Relaxed surfaces of MgSnO3 (R-3)

Miller indices refer to the conventional cell with roughly a = 5.3 Å, c = 14.1 Å. A slab's termination, or an adsorbate's site, needn't be the most stable one. Unless it was free, the lattice is the bulk crystal's, which may come from another functional.

A (01-12) slab (4 Mg, 12 O and 4 Sn atoms), relaxed in r2SCAN+rVV10:
20
Lattice="5.2546 0 0 0 5.5788 0 0 0 20.4682" pbc="T T F"
O 4.511 3.906 7.184
O 3.521 1.094 7.253
Sn 5.188 2.119 7.618
Mg 2.801 4.769 7.587
O 1.081 0.523 8.174
O 1.629 3.227 8.237
Sn 2.635 1.661 9.069
Mg 0.025 4.554 9.065
O 4.455 2.459 9.541
O 3.402 5.287 9.544
O 1.853 1.551 10.924
O 0.8 4.378 10.927
Mg 5.23 2.284 11.403
Sn 2.619 5.177 11.399
O 3.626 3.611 12.231
O 4.173 0.736 12.294
Sn 0.066 4.718 12.85
Mg 2.453 2.068 12.882
O 1.734 0.165 13.215
O 0.744 2.931 13.284

A (01-12) slab with H added as an adsorbate (1 H, 4 Mg, 12 O and 4 Sn atoms, net moment 1 μB), relaxed in r2SCAN+rVV10 with the first 10 atoms held:
21
Lattice="5.2546 0 0 0 5.5788 0 0 0 20.4682" pbc="T T F"
O 4.511 3.906 5.934
O 3.521 1.094 6.003
Mg 2.801 4.769 6.337
Sn 5.188 2.119 6.368
O 1.081 0.523 6.924
O 1.629 3.227 6.987
Sn 2.635 1.661 7.819
Mg 0.025 4.554 7.815
O 4.455 2.459 8.291
O 3.402 5.287 8.294
O 1.837 1.545 9.654
O 0.793 4.339 9.816
Mg 0.013 2.383 10.097
Sn 2.631 5.14 10.152
O 4.207 0.827 10.914
O 3.696 3.61 10.984
Mg 2.619 2.008 11.495
Sn 0.018 4.87 11.836
O 1.852 0.161 11.973
O 0.895 2.843 12.076
H 0.484 2.349 12.793

A (01-12) slab (4 Mg, 12 O and 4 Sn atoms), relaxed in HSE06+D4 with the first 10 atoms held:
20
Lattice="5.2546 0 0 0 5.5788 0 0 0 20.4682" pbc="T T F"
O 4.511 3.906 5.934
O 3.521 1.094 6.003
Mg 2.801 4.769 6.337
Sn 5.188 2.119 6.368
O 1.081 0.523 6.924
O 1.629 3.227 6.987
Sn 2.635 1.661 7.819
Mg 0.025 4.554 7.815
O 4.455 2.459 8.291
O 3.402 5.287 8.294
O 1.854 1.547 9.659
O 0.809 4.386 9.657
Mg 5.227 2.264 10.144
Sn 2.62 5.177 10.137
O 4.172 0.723 11.029
O 3.62 3.617 10.966
Mg 2.442 2.072 11.599
Sn 0.067 4.713 11.558
O 1.719 0.167 11.933
O 0.741 2.938 12.001

A (01-12) slab with H added as an adsorbate (1 H, 4 Mg, 12 O and 4 Sn atoms, net moment 1 μB), relaxed in HSE06+D4 with the first 10 atoms held:
21
Lattice="5.2546 0 0 0 5.5788 0 0 0 20.4682" pbc="T T F"
O 4.511 3.906 5.934
O 3.521 1.094 6.003
Mg 2.801 4.769 6.337
Sn 5.188 2.119 6.368
O 1.081 0.523 6.924
O 1.629 3.227 6.987
Sn 2.635 1.661 7.819
Mg 0.025 4.554 7.815
O 4.455 2.459 8.291
O 3.402 5.287 8.294
O 1.838 1.541 9.638
O 0.801 4.342 9.801
Mg 0.016 2.38 10.085
Sn 2.632 5.14 10.14
O 4.205 0.827 10.9
O 3.694 3.616 10.965
Mg 2.619 2.01 11.466
Sn 0.021 4.871 11.797
O 1.844 0.166 11.942
O 0.902 2.847 12.051
H 0.493 2.357 12.766
